Relaxed surfaces of Cs2MoO4 (Pnma)

Miller indices refer to the conventional cell with roughly a = 8.4 Å, b = 6.5 Å, c = 11.5 Å. A slab's termination, or an adsorbate's site, needn't be the most stable one. Unless it was free, the lattice is the bulk crystal's, which may come from another functional.

A (312) slab (40 Cs, 20 Mo and 80 O atoms), relaxed in r2SCAN+rVV10+U with the first 56 atoms held:
140
Lattice="15.6566 0 0 -3.1557 16.9627 0 0 0 29.3988" pbc="T T F"
O 3.674 7.32 12.375
Mo 9.937 15.872 12.549
Cs -1.389 13.772 12.622
O 3.621 13.064 12.672
Cs 6.566 13.796 12.818
O 13.451 0.611 12.876
O 11.346 3.776 12.902
Mo 2.1 12.219 12.994
O 3.396 1.808 13.106
O -1.718 10.336 13.201
O 10.07 6.318 13.31
Cs 2.499 16.027 13.342
Cs 2.002 4.721 13.356
O 6.28 10.368 13.464
O 6.221 6.595 13.579
Cs 10.002 0.935 13.7
O 2.431 10.645 13.733
Cs 10.499 12.242 13.687
O 14.219 6.626 13.842
O 9.104 15.155 13.937
Mo 10.401 4.744 14.049
O 1.155 13.187 14.141
Cs 5.935 3.167 14.225
O -0.95 16.351 14.167
Cs 13.889 3.19 14.421
O 8.88 3.899 14.371
Mo 2.564 1.091 14.494
O 1.031 1.95 14.731
O 8.827 9.642 14.668
Mo 7.294 10.501 14.905
O 0.978 7.693 15.028
Cs 11.625 8.402 14.978
Cs 3.923 8.425 15.174
O 7.652 12.203 15.232
O 5.548 15.368 15.258
Mo -0.543 6.848 15.35
O -2.402 13.4 15.462
O 11.295 4.965 15.557
O 7.427 0.947 15.666
Cs -0.144 10.657 15.698
Cs 11.86 16.313 15.711
O 3.637 4.997 15.819
O 3.578 1.224 15.935
Cs 7.856 6.871 16.043
O -0.212 5.274 16.089
Cs 4.203 12.527 16.056
O 11.576 1.256 16.198
O 6.461 9.784 16.293
Mo 4.603 16.336 16.405
O 14.168 7.816 16.497
O 12.064 10.981 16.523
Cs 0.136 14.759 16.581
O 3.081 15.491 16.727
Mo 12.422 12.683 16.85
Cs 8.091 14.782 16.777
O 6.184 4.272 17.024
O 0.906 14.342 8.332
O 8.627 12.83 8.435
Cs 7.177 15.48 8.724
O 2.838 0.039 8.839
Cs -0.533 11.753 9.032
O 4.43 16.954 9.041
O 14.085 4.281 9.348
Mo -0.021 15.376 9.425
O 7.463 10.308 9.492
O 1.232 3.325 9.592
Cs 11.196 13.739 9.587
O -1.579 14.568 9.75
Mo 7.797 12.009 9.762
Cs 3.449 14.1 9.817
Cs 4.05 2.449 9.999
O 6.242 12.858 10.017
Mo -0.113 4.18 10.343
O 9.438 1.667 10.535
Mo 7.962 0.678 10.613
Cs 12.372 2.195 10.574
O -1.604 9.221 10.554
O 6.131 7.227 10.813
O 0.342 5.785 10.94
Cs 4.785 10.058 10.97
O 12.702 11.726 11.002
O 0.881 15.476 10.957
O 8.949 15.797 11.074
Cs 8.074 4.402 11.176
O 8.786 12.172 11.23
Cs 0.775 0.611 11.304
O 6.68 1.719 11.262
Cs 12.804 6.422 11.265
O 1.243 11.962 11.462
O -0.573 3.185 11.748
Mo 13.047 10.127 11.69
O 5.06 16.275 11.719
O 4.967 4.755 11.786
Cs 8.616 8.701 11.791
O 11.558 9.23 12.02
Mo 5.222 6.478 12.125
Cs 0.87 8.48 12.069
O 11.462 15.009 12.291
O 10.897 13.545 17.108
Cs 8.987 3.112 17.33
Mo 4.636 5.114 17.274
O 13.957 2.362 17.378
Cs 1.242 2.891 17.608
O 4.891 6.837 17.613
Mo 12.468 1.465 17.709
O 10.431 8.407 17.651
O 1.642 12.28 17.679
O 5.46 16.592 17.936
Cs 12.711 5.17 18.133
O 3.178 9.873 18.137
Cs 9.083 10.981 18.095
Cs 1.784 7.19 18.223
O -2.084 16.382 18.169
O -2.247 12.758 18.325
Cs 5.073 1.534 18.428
O 5.821 13.079 18.442
O 9.657 16.829 18.397
O 9.516 5.806 18.459
O 3.727 4.365 18.585
O 11.462 2.371 18.845
Cs 13.143 9.397 18.825
Mo 1.896 10.914 18.786
O 0.42 9.925 18.864
Mo 9.97 7.412 19.056
Cs 5.808 9.143 19.4
O 0.46 15.697 19.381
O 8.282 13.987 19.649
Cs 3.254 14.455 19.582
Mo -1.094 16.546 19.636
O 8.626 8.267 19.807
Cs 11.162 14.815 19.812
O 2.394 1.284 19.906
Mo 6.723 13.178 19.974
O 11.43 7.311 20.051
O 2.272 11.601 20.358
Cs 7.235 16.801 20.366
O 7.02 11.553 20.56
Cs -0.474 13.075 20.675
O -1.925 15.725 20.963
O 5.796 14.213 21.067

A (111) slab (24 Cs, 12 Mo and 48 O atoms), relaxed in r2SCAN+rVV10+U with the first 34 atoms held:
84
Lattice="10.6283 0 0 3.8934 12.5853 0 0 0 30.3569" pbc="T T F"
O 4.607 5.128 12.486
Cs 12.221 5.769 12.693
Cs 3.738 2.025 12.812
Cs 7.942 4.225 12.868
Cs 10.088 0.481 12.986
O 7.073 1.122 13.193
Cs 10.999 10.175 13.639
O 9.728 7.196 13.685
O 6.939 7.967 13.699
O 10.306 3.457 14.493
O 3.706 10.495 14.565
Mo 8.344 7.607 14.708
O 2.903 7.738 14.661
Mo 6.704 1.22 14.921
Cs 6.72 11.078 14.903
O 1.517 1.272 15.05
O 2.468 3.983 15.057
O 5.319 0.184 15.3
O 6.27 2.895 15.307
Mo 1.083 2.948 15.436
Cs 4.96 5.675 15.454
Mo 3.336 9.145 15.649
O 8.777 9.015 15.696
O 7.975 6.257 15.792
O 8.109 0.71 15.864
Cs 11.31 6.578 16.718
O 4.742 8.785 16.658
O 12.58 9.557 16.672
O 11.342 3.045 17.164
Cs 8.327 3.686 17.371
Cs 4.049 2.142 17.545
Cs 14.366 12.527 17.489
Cs 10.088 10.983 17.664
O 7.073 11.624 17.871
O 11.27 3.325 8.423
Cs 12.003 6.408 8.439
Cs 3.44 2.567 8.523
O 13.237 9.438 8.682
Cs 4.273 11.979 9.138
O 10.528 10.179 9.368
O 3.637 5.372 9.763
O 3.746 0.115 9.968
Mo 12.095 9.717 9.996
Mo 10.704 3.261 10.101
O 6.712 9.931 10.065
Cs 6.756 0.599 10.304
O 9.463 2.013 10.32
O 5.531 3.33 10.466
O 6.375 6.129 10.491
O 10.138 4.872 10.588
Mo 5.052 5.014 10.777
Cs 8.762 7.817 10.783
O 11.908 8.227 10.955
O 12.748 11.032 11.016
Mo 7.256 11.311 11.012
O 1.475 2.826 11.091
Cs 4.601 8.637 11.968
O 8.629 10.892 12.047
O 5.879 11.767 12.033
O 5.801 4.985 18.324
O 3.052 5.861 18.31
Cs 7.079 8.116 18.389
O 6.312 1.341 19.265
Mo 4.424 5.441 19.345
O 9.561 5.72 19.341
O 10.401 8.525 19.402
Cs 2.919 8.936 19.574
Mo 6.629 11.738 19.58
O 12.171 11.88 19.769
O 2.256 0.837 19.891
O 5.306 10.623 19.866
O 8.952 2.154 20.037
Cs 11.659 3.568 20.053
Mo 7.711 0.906 20.256
O 4.968 6.821 20.292
O 4.041 4.052 20.389
Mo 10.214 7.036 20.361
O 8.043 11.38 20.594
O 11.781 6.573 20.989
Cs 7.408 4.773 21.219
O 9.072 7.315 21.675
Cs 4.347 1.6 21.834
O 7.145 0.842 21.934
Cs 10.305 10.345 21.918

A (013) slab (32 Cs, 16 Mo and 64 O atoms), relaxed in r2SCAN+rVV10+U:
112
Lattice="8.4605 0 0 0 22.4632 0 0 0 29.267" pbc="T T F"
O 1.811 7.297 8.396
O 6.798 9.344 8.404
O 2.419 18.529 8.396
O 5.892 20.575 8.404
Cs 8.309 2.407 9.343
Cs 4.381 13.639 9.343
Cs 1.507 10.01 9.595
O 4.413 10.588 9.62
Cs 2.724 21.241 9.595
O 8.277 21.819 9.62
O 5.76 0.719 9.665
Cs 7.058 6.694 9.713
Mo 6.171 10.343 9.694
O 6.931 11.951 9.665
Cs 5.633 17.926 9.713
Mo 6.52 21.575 9.694
O 1.544 4.778 9.831
Mo 2.319 6.382 9.793
O 2.686 16.009 9.831
Mo 1.911 17.613 9.793
O 4.079 6.184 9.896
O 0.151 17.415 9.896
Cs 4.069 3.048 10.166
Cs 0.161 14.28 10.166
O 1.741 7.293 11.216
O 6.598 9.517 11.216
O 2.489 18.525 11.216
O 6.093 20.749 11.216
O 6.66 3.772 11.424
O 6.031 15.004 11.424
O 1.744 1.764 11.495
O 2.487 12.996 11.495
Cs 4.295 8.107 12.573
Cs 8.396 19.338 12.573
Mo 6.121 4.596 12.905
O 6.739 6.255 12.896
Mo 6.569 15.827 12.905
O 5.951 17.486 12.896
Cs 7.04 0.836 13.016
Mo 2.324 0.942 12.959
O 4.085 0.98 13.012
O 4.359 4.604 13.005
O 2.473 10.499 12.986
Cs 5.651 12.068 13.016
O 0.145 12.211 13.012
Mo 1.907 12.173 12.959
O 8.332 15.836 13.005
O 1.757 21.731 12.986
Cs 1.384 4.7 13.064
Cs 2.846 15.932 13.064
Cs 0.051 8.666 13.439
Cs 4.179 19.898 13.439
O 6.779 3.734 14.302
O 5.912 14.965 14.302
O 1.666 1.777 14.379
O 2.564 13.009 14.379
O 5.896 9.454 14.888
O 6.795 20.686 14.888
O 2.549 7.498 14.965
O 1.682 18.729 14.965
Cs 4.282 2.565 15.828
Cs 8.409 13.797 15.828
Cs 5.614 6.532 16.203
Cs 7.077 17.763 16.203
O 6.704 0.732 16.281
O 0.129 6.627 16.262
Mo 6.554 10.29 16.308
O 8.315 10.252 16.255
Cs 2.809 10.395 16.251
O 5.987 11.964 16.281
O 4.101 17.859 16.262
O 4.375 21.483 16.255
Mo 6.137 21.521 16.308
Cs 1.421 21.627 16.251
O 2.509 4.977 16.371
Mo 1.891 6.636 16.362
O 1.721 16.208 16.371
Mo 2.339 17.867 16.362
Cs 0.065 3.125 16.694
Cs 4.166 14.357 16.694
O 2.43 7.46 17.843
O 5.974 9.467 17.772
O 1.801 18.691 17.843
O 6.717 20.699 17.772
O 2.368 1.715 18.051
O 5.971 3.938 18.051
O 1.863 12.946 18.051
O 6.72 15.17 18.051
Cs 8.299 8.183 19.101
Cs 4.391 19.415 19.101
O 8.31 5.048 19.371
O 5.774 6.454 19.436
O 4.381 16.279 19.371
O 6.917 17.686 19.436
Mo 6.55 4.85 19.474
Mo 6.141 16.082 19.474
O 0.183 0.644 19.647
Mo 1.941 0.888 19.573
Cs 2.828 4.537 19.554
O 1.529 10.512 19.602
O 4.047 11.875 19.647
Mo 2.289 12.12 19.573
Cs 1.402 15.769 19.554
O 2.701 21.744 19.602
Cs 5.737 1.222 19.671
Cs 6.954 12.453 19.671
Cs 4.079 8.824 19.924
Cs 0.151 20.056 19.924
O 2.568 1.888 20.863
O 6.042 3.934 20.871
O 1.662 13.12 20.863
O 6.649 15.166 20.871

A (010) slab (16 Cs, 8 Mo and 32 O atoms), relaxed in r2SCAN+rVV10+U with the first 24 atoms held:
56
Lattice="8.4605 0 0 0 11.4965 0 0 0 28.9268" pbc="T T F"
O 1.763 0.794 12.855
Cs 4.347 2.356 12.855
Cs 0.117 3.393 12.855
O 5.993 4.954 12.855
Mo 6.538 6.642 12.855
O 8.303 6.724 12.855
Cs 2.812 6.765 12.855
O 4.073 10.521 12.855
Cs 7.043 10.48 12.855
Mo 2.308 10.603 12.855
O 5.9 7.434 14.304
O 1.67 9.811 14.304
O 6.79 1.686 14.623
O 2.56 4.062 14.623
Mo 6.153 0.894 16.072
Cs 1.418 1.016 16.072
O 4.387 0.976 16.072
Cs 5.648 4.732 16.072
O 0.157 4.773 16.072
Mo 1.922 4.854 16.072
O 2.467 6.542 16.072
Cs 8.343 8.104 16.072
Cs 4.113 9.141 16.072
O 6.697 10.703 16.072
O 6.904 1.694 8.367
O 2.673 4.054 8.367
Cs 1.531 1.349 9.536
Cs 5.761 4.399 9.536
O 4.448 0.778 9.674
Mo 6.224 0.78 9.694
O 0.218 4.97 9.674
Mo 1.994 4.969 9.694
O 2.577 6.653 9.71
O 6.807 10.592 9.71
Cs 8.384 8.083 9.776
Cs 4.154 9.162 9.776
O 6.774 1.566 11.192
O 2.543 4.182 11.192
O 5.929 7.444 11.39
O 1.699 9.801 11.39
O 6.761 1.695 17.537
O 2.531 4.053 17.537
O 5.917 7.314 17.735
O 1.687 9.931 17.735
O 1.653 0.905 19.217
Cs 4.307 2.334 19.151
Cs 0.076 3.414 19.151
O 5.884 4.843 19.217
Mo 6.467 6.528 19.233
Mo 2.236 10.717 19.233
O 8.243 6.527 19.253
O 4.013 10.718 19.253
Cs 2.699 7.097 19.39
Cs 6.93 10.147 19.39
O 5.787 7.442 20.559
O 1.557 9.803 20.559

A (101) slab (16 Cs, 8 Mo and 32 O atoms), relaxed in r2SCAN+rVV10+U with the first 24 atoms held:
56
Lattice="6.4328 0 0 0 14.2741 0 0 0 29.3168" pbc="T T F"
Mo 1.608 6.489 12.27
O 0.159 7.505 12.314
O 3.057 7.505 12.314
Cs 1.608 2.663 12.553
Cs 4.825 9.939 12.742
O 1.608 13.869 12.768
Cs 4.825 14.252 12.914
Mo 1.608 12.186 13.33
O 1.608 5.453 13.709
Cs 4.825 5.478 14.119
O 0.159 11.926 14.313
O 3.057 11.926 14.313
O 3.376 2.348 15.004
O 6.273 2.348 15.004
Cs 1.608 8.796 15.198
O 4.825 8.821 15.608
Mo 4.825 2.088 15.987
Cs 1.608 0.022 16.403
O 4.825 0.406 16.549
Cs 1.608 4.335 16.575
Cs 4.825 11.611 16.764
O 3.376 6.769 17.003
O 6.273 6.769 17.003
Mo 4.825 7.785 17.047
O 3.352 11.634 8.349
O 6.297 11.634 8.349
Cs 1.608 3.606 8.444
O 4.825 3.955 8.802
Mo 4.825 11.331 9.26
Cs 1.608 9.479 9.508
Cs 1.608 13.609 9.719
O 4.825 9.607 9.757
Cs 4.825 6.662 10.071
O 3.356 1.879 10.17
O 6.293 1.879 10.17
Mo 4.825 2.866 10.202
O 4.825 12.34 10.722
O 1.608 5.547 10.763
O 4.825 3.853 11.672
O 1.608 11.058 11.972
O 4.825 3.217 17.345
O 1.608 10.421 17.645
O 1.608 1.934 18.595
O 4.825 8.727 18.554
Mo 1.608 11.408 19.115
O 0.139 12.395 19.147
O 3.077 12.395 19.147
Cs 1.608 7.612 19.246
Cs 4.825 0.666 19.598
O 1.608 4.667 19.559
Cs 4.825 4.795 19.809
Mo 1.608 2.943 20.057
O 1.608 10.319 20.515
Cs 4.825 10.668 20.873
O 0.136 2.641 20.968
O 3.081 2.641 20.968

A (212) slab (32 Cs, 16 Mo and 64 O atoms), relaxed in r2SCAN+rVV10+U with the first 56 atoms held:
112
Lattice="14.2741 0 0 5.0147 14.5587 0 0 0 30.674" pbc="T T F"
O 10.467 7.008 12.412
O 16.941 8.571 12.557
O 8.765 3.227 12.68
Mo 2.927 6.831 12.748
Cs 9.35 14.035 12.891
O 12.52 5.075 12.967
Cs 5.036 13.954 13.043
O 4.609 6.568 13.244
O 6.769 1.238 13.34
Cs 7.678 6.468 13.434
O 7.362 11.737 13.451
Cs 10.493 10.043 13.556
O 3.2 2.686 13.702
Mo 11.504 6.335 13.684
Mo 7.785 2.539 13.979
O 16.089 6.188 13.961
Cs 13.811 13.39 14.107
Cs 11.611 2.407 14.229
O 16.941 11.695 14.212
O 12.52 7.636 14.323
O 14.68 2.306 14.419
Cs 4.993 9.479 14.62
O 6.769 3.799 14.696
Cs 14.954 9.398 14.773
Mo 2.088 2.043 14.915
O 10.523 5.647 14.984
O 2.348 0.303 15.106
O 8.821 1.866 15.251
O 10.467 12.693 15.423
O 16.941 14.256 15.568
O 8.765 8.912 15.69
Mo 17.201 12.516 15.759
Cs 4.335 5.161 15.901
O 12.52 10.76 15.978
Cs 14.296 5.08 16.054
O 4.609 12.253 16.255
O 6.769 6.923 16.351
Cs 7.678 12.152 16.445
O 2.348 2.863 16.462
Cs 5.478 1.169 16.566
O 3.2 8.371 16.713
Mo 11.504 12.02 16.695
Mo 7.785 8.224 16.99
O 16.089 11.873 16.972
Cs 8.796 4.516 17.118
O 11.926 2.821 17.223
Cs 11.611 8.091 17.24
O 12.52 13.321 17.334
O 14.68 7.991 17.43
Cs 14.252 0.605 17.631
O 6.769 9.483 17.707
Cs 9.939 0.524 17.783
Mo 16.362 7.728 17.926
O 10.523 11.331 17.994
O 2.348 5.987 18.117
O 8.821 7.55 18.262
O 2.901 0.069 8.241
Cs 10.08 12.458 8.888
Cs 5.704 12.88 8.962
O 2.847 2.76 9.516
O 10.446 1.463 9.565
Mo 3.128 1.037 9.703
O 13.943 12.327 9.901
O 12.138 10.067 10.058
O 17.571 13.978 10.054
O 4.805 0.798 10.268
Cs 7.797 0.6 10.528
Cs 10.659 4.277 10.641
Mo 11.529 0.694 10.726
O 8.126 11.529 10.664
O 2.009 0.422 10.941
Mo 12.913 11.371 10.95
O 2.581 5.978 11.241
Cs 13.901 7.788 11.305
Cs 16.693 11.336 11.265
O 12.534 1.989 11.409
O 5.378 11.257 11.459
Cs 4.862 3.81 11.561
Cs 15.071 3.539 11.658
O 11.698 12.469 11.656
Mo 7.053 10.889 11.925
O 10.553 0.012 12.041
O 7.293 9.172 12.209
O 13.891 10.634 12.248
O 5.397 3.925 18.426
O 11.995 5.387 18.465
O 8.736 14.547 18.633
Mo 12.236 3.67 18.749
O 7.591 2.09 19.018
Cs 4.218 11.02 19.016
Cs 14.427 10.748 19.113
O 13.911 3.301 19.215
O 6.755 12.57 19.264
Cs 2.596 3.223 19.409
Cs 5.388 6.77 19.369
O 16.708 8.58 19.433
Mo 6.375 3.188 19.724
O 17.28 14.137 19.733
Mo 7.759 13.865 19.948
O 11.163 3.03 20.01
Cs 8.63 10.282 20.033
Cs 11.492 13.959 20.146
O 14.484 13.761 20.406
O 1.718 0.581 20.62
O 7.151 4.492 20.616
O 5.346 2.232 20.773
Mo 16.161 13.522 20.971
O 8.843 13.096 21.109
O 16.442 11.798 21.158
Cs 13.584 1.679 21.712
Cs 9.209 2.101 21.786
O 16.387 14.489 22.433

A (001) slab (8 Cs, 4 Mo and 16 O atoms), relaxed in r2SCAN+rVV10+U with the first 14 atoms held:
28
Lattice="6.4328 0 0 0 8.4605 0 0 0 26.8394" pbc="T T F"
O 4.825 1.763 11.339
Mo 1.608 6.153 11.439
O 1.608 4.387 11.521
Cs 1.608 1.418 11.562
O 0.159 6.79 12.232
O 3.057 6.79 12.232
Cs 4.825 4.347 12.901
Cs 4.825 0.117 13.938
O 0.159 2.56 14.608
O 3.057 2.56 14.608
O 1.608 0.157 15.318
Cs 1.608 5.648 15.277
Mo 1.608 1.922 15.4
O 4.825 5.993 15.5
Cs 1.608 4.013 8.324
O 3.37 1.762 8.893
O 6.279 1.762 8.893
O 4.825 4.162 9.624
Mo 4.825 2.383 9.669
O 1.608 6.642 9.741
Cs 4.825 7.221 9.668
O 1.608 2.412 17.099
Cs 4.825 2.991 17.172
Mo 4.825 6.613 17.17
O 4.825 8.392 17.215
O 3.37 5.992 17.947
O 6.279 5.992 17.947
Cs 1.608 8.243 18.515

A (211) slab (32 Cs, 16 Mo and 64 O atoms), relaxed in r2SCAN+rVV10+U with the first 50 atoms held:
112
Lattice="13.1738 0 0 -6.2822 14.0583 0 0 0 30.7586" pbc="T T F"
Cs 0.102 5.756 12.587
O 3.38 7.979 12.684
O 10.054 5.782 12.923
O -1.748 11.349 12.935
O -4.619 11.447 12.893
Mo -3.146 12.433 12.954
Mo 3.441 12.201 13.262
Cs 6.287 9.443 13.444
Cs 2.841 2.273 13.631
O 3.467 5.246 13.634
Cs 6.485 0.175 13.679
Cs 10.333 2.819 13.749
Cs 6.689 4.916 13.701
O 3.424 13.904 13.746
Cs 0.605 9.707 13.936
Mo 3.451 6.949 14.118
Mo 10.038 6.717 14.426
O 8.639 7.801 14.445
O -1.663 7.703 14.487
O -3.163 13.368 14.457
O 3.512 11.171 14.696
Cs 6.79 13.394 14.793
O 0.066 3.953 14.947
O 4.924 7.279 15.049
O 2.052 7.266 15.156
O 7.98 2.309 15.603
O 5.109 2.296 15.709
O 9.967 5.622 15.812
Cs -3.039 10.239 15.966
O 0.239 12.462 16.063
O 1.393 1.774 16.314
O 11.696 1.872 16.272
Mo -0.005 2.858 16.333
O 6.913 10.265 16.301
Mo 6.582 2.626 16.64
Cs 3.146 13.927 16.823
Cs -0.3 6.756 17.01
O 0.326 9.729 17.012
O 6.565 4.329 17.125
Cs 3.344 4.659 17.058
Cs 7.192 7.302 17.127
Cs 3.548 9.4 17.079
Cs 3.746 0.132 17.314
Mo 0.31 11.432 17.497
O -0.021 3.793 17.836
Mo 6.897 11.2 17.804
O 5.498 12.285 17.823
O -4.804 12.186 17.865
O 6.653 1.596 18.074
Cs 9.931 3.819 18.171
O 0.596 9.492 8.754
O 5.197 7.429 9.019
O -1.44 7.372 9.186
O 8.144 7.364 9.235
Cs 3.233 1.376 9.259
O 5.735 3.081 9.299
O 0.075 1.073 9.569
Cs 9.871 5.129 9.717
Mo 0.043 8.138 9.749
O 1.347 6.972 10.014
Mo 6.614 7.743 10.013
Cs 3.397 9.533 10.168
Cs -0.288 11.818 10.352
O 6.779 0.633 10.461
Cs 9.813 0.637 10.517
Cs 3.759 5.32 10.532
O 6.61 9.47 10.475
Cs 7.159 12.303 10.45
Mo 6.529 2.381 10.698
Mo 0.038 2.107 11.003
O 1.505 3.104 11.037
O 8.134 3.061 11.048
O 11.74 3.094 11.029
O -0.373 8.858 11.328
Cs -3.3 8.785 11.408
O 6.455 6.789 11.504
O -3.075 13.474 11.515
O 5.471 2.628 12.098
O 4.845 11.936 12.215
O 1.977 11.886 12.309
O 0.012 1.049 12.421
O -3.153 8.526 18.337
O 1.773 11.748 18.449
O -1.095 11.698 18.543
O 4.562 6.947 18.661
O 6.826 10.159 19.243
O 3.578 2.786 19.254
O 10.406 0.717 19.431
Cs 0.159 0.79 19.351
O -1.708 6.481 19.73
O 1.899 6.514 19.711
O 8.527 6.471 19.721
Mo -3.179 7.468 19.755
Mo 3.503 7.194 20.06
Cs 6.273 4.255 20.227
Cs 0.22 8.938 20.241
O 3.422 0.105 20.284
O 3.254 8.942 20.297
Cs -3.408 11.331 20.308
Cs 4.038 11.815 20.406
Cs 6.636 0.042 20.591
Mo 3.419 1.832 20.746
O 8.685 2.603 20.744
Mo 9.99 1.437 21.01
Cs 0.162 4.446 21.041
O -3.216 8.502 21.189
O 1.889 2.211 21.524
O 4.298 6.494 21.46
Cs 6.8 8.199 21.499
O 11.472 2.203 21.572
O 4.836 2.146 21.739
O 9.437 0.083 22.004

A (210) slab (24 Cs, 12 Mo and 48 O atoms), relaxed in r2SCAN+rVV10+U with the first 32 atoms held:
84
Lattice="11.4965 0 0 0 15.3981 0 0 0 27.5521" pbc="T T F"
O 9.811 6.552 11.724
O 7.434 14.251 11.724
O 4.062 5.796 12.293
O 1.686 13.495 12.293
O 4.954 0.012 12.598
O 0.794 7.711 12.598
Cs 9.141 3.732 12.795
Cs 8.104 11.431 12.795
O 0.976 3.582 13.024
O 4.773 11.281 13.024
Mo 10.603 7.412 13.053
Mo 6.642 15.111 13.053
O 7.434 1.274 13.317
O 9.811 8.973 13.317
Cs 6.765 7.134 13.475
Cs 10.48 14.833 13.475
Cs 4.732 2.889 14.077
Cs 1.016 10.588 14.077
O 1.686 1.051 14.236
O 4.062 8.75 14.236
Mo 0.894 2.612 14.499
O 10.521 6.442 14.528
Mo 4.854 10.311 14.499
O 6.724 14.141 14.528
Cs 2.356 6.291 14.758
Cs 3.393 13.99 14.758
O 10.703 2.312 14.954
O 6.542 10.011 14.954
O 7.434 4.227 15.259
O 9.811 11.926 15.259
O 1.686 3.472 15.828
O 4.062 11.171 15.828
O 9.367 1.193 8.404
O 7.878 8.893 8.404
O 0.54 2.388 9.034
O 5.209 10.087 9.034
Cs 7.971 6.105 9.268
Cs 9.274 13.805 9.268
Mo 10.381 2.085 9.543
O 4.787 5.918 9.539
Mo 6.864 9.784 9.543
O 0.962 13.617 9.539
O 9.601 3.649 9.886
O 7.644 11.348 9.886
Cs 6.788 1.865 10.095
Cs 10.457 9.564 10.095
Cs 1.046 5.013 10.499
Cs 4.702 12.713 10.499
O 4.038 3.341 10.707
O 1.71 11.04 10.707
Mo 4.831 4.908 10.968
Mo 0.917 12.608 10.968
Cs 2.169 0.935 11.117
O 10.434 1.149 11.058
Cs 3.579 8.634 11.117
O 6.811 8.848 11.058
O 6.532 4.587 11.398
O 10.712 12.286 11.398
O 4.964 5.437 16.154
O 0.784 13.136 16.154
Cs 7.917 1.389 16.435
Cs 9.328 9.088 16.435
O 4.685 1.175 16.494
O 1.063 8.874 16.494
Mo 6.666 5.115 16.584
Mo 10.579 12.814 16.584
O 7.459 6.682 16.845
O 9.786 14.381 16.845
Cs 10.45 5.01 17.053
Cs 6.795 12.709 17.053
Cs 1.04 0.459 17.457
Cs 4.708 8.158 17.457
O 1.896 6.374 17.666
O 3.852 14.073 17.666
Mo 4.632 0.239 18.009
O 6.71 4.106 18.013
Mo 1.116 7.938 18.009
O 10.535 11.805 18.013
Cs 3.526 3.918 18.284
Cs 2.222 11.617 18.284
O 10.957 7.636 18.518
O 6.288 15.335 18.518
O 3.619 1.131 19.148
O 2.13 8.83 19.148

A (112) slab (24 Cs, 12 Mo and 48 O atoms), relaxed in r2SCAN+rVV10+U with the first 34 atoms held:
84
Lattice="10.6283 0 0 -2.8415 15.3966 0 0 0 29.2252" pbc="T T F"
Cs 10.473 0.663 12.34
O 0.338 15.084 12.429
O 7.975 7.196 12.642
O 3.706 11.607 12.76
O 0.714 3.719 12.973
Cs 4.049 2.743 13.062
Cs 6.72 12.059 13.259
Cs 8.327 4.266 13.365
O 8.777 9.852 13.388
Mo 3.336 9.991 13.382
Cs 0.681 7.22 13.621
Mo -0.031 14.652 14.105
O 4.742 9.342 14.235
O -1.416 13.55 14.151
O 5.41 14.662 14.244
O 6.413 1.517 14.377
O 1.952 10.072 14.482
O 5.835 5.324 14.743
O 1.374 13.88 14.848
O 2.377 0.735 14.982
O 3.045 6.055 14.99
Mo 7.818 0.745 15.12
O 9.202 1.847 15.074
Cs 7.106 8.177 15.604
Mo 4.45 5.405 15.843
O -0.991 5.544 15.837
Cs -0.541 11.13 15.86
Cs 1.067 3.338 15.966
Cs 3.738 12.654 16.163
O 7.073 11.678 16.252
O 4.081 3.79 16.465
O -0.188 8.2 16.584
O 7.449 0.313 16.796
Cs -2.686 14.733 16.885
Cs 9.888 2.319 8.447
O 6.972 12.154 8.461
O 7.145 3.273 8.66
O 7.73 14.979 8.797
Cs 8.078 6.179 9.533
Cs 2.835 0.136 9.55
Mo 7.385 13.424 9.589
Cs 4.714 10.861 9.877
O 5.304 1.605 10.301
Mo 6.665 2.741 10.273
O 1.483 2.539 10.479
O -0.32 4.779 10.488
O -1.795 13.021 10.539
O 6.004 13.571 10.71
O -1.169 8.829 10.799
O 8.067 1.952 11.019
O 6.266 4.188 11.222
Mo 1.106 4.084 11.283
O 2.482 5.171 11.278
O 6.672 9.422 11.384
Cs 0.217 11.45 11.857
Mo 8.215 8.841 12.035
O 2.907 8.968 12.01
Cs 3.479 14.639 11.997
Cs 4.857 6.708 12.202
Cs 2.93 8.689 17.023
Cs 4.308 0.757 17.228
O 4.879 6.428 17.215
Mo -0.428 6.556 17.19
Cs 7.57 3.947 17.368
O 1.115 5.975 17.841
O 5.305 10.225 17.948
Mo 6.68 11.313 17.942
O 1.521 11.208 18.003
O -0.281 13.444 18.206
O 8.956 6.568 18.426
O 1.783 1.825 18.515
O 9.582 2.376 18.686
O 8.107 10.617 18.737
O 6.304 12.858 18.746
O 2.482 13.792 18.924
Mo 1.122 12.655 18.952
Cs 3.073 4.535 19.348
Mo 0.402 1.973 19.637
Cs -0.291 9.218 19.692
Cs 4.951 15.26 19.675
O 0.057 0.418 20.428
O 0.642 12.124 20.565
O 0.815 3.243 20.765
Cs -2.102 13.078 20.778
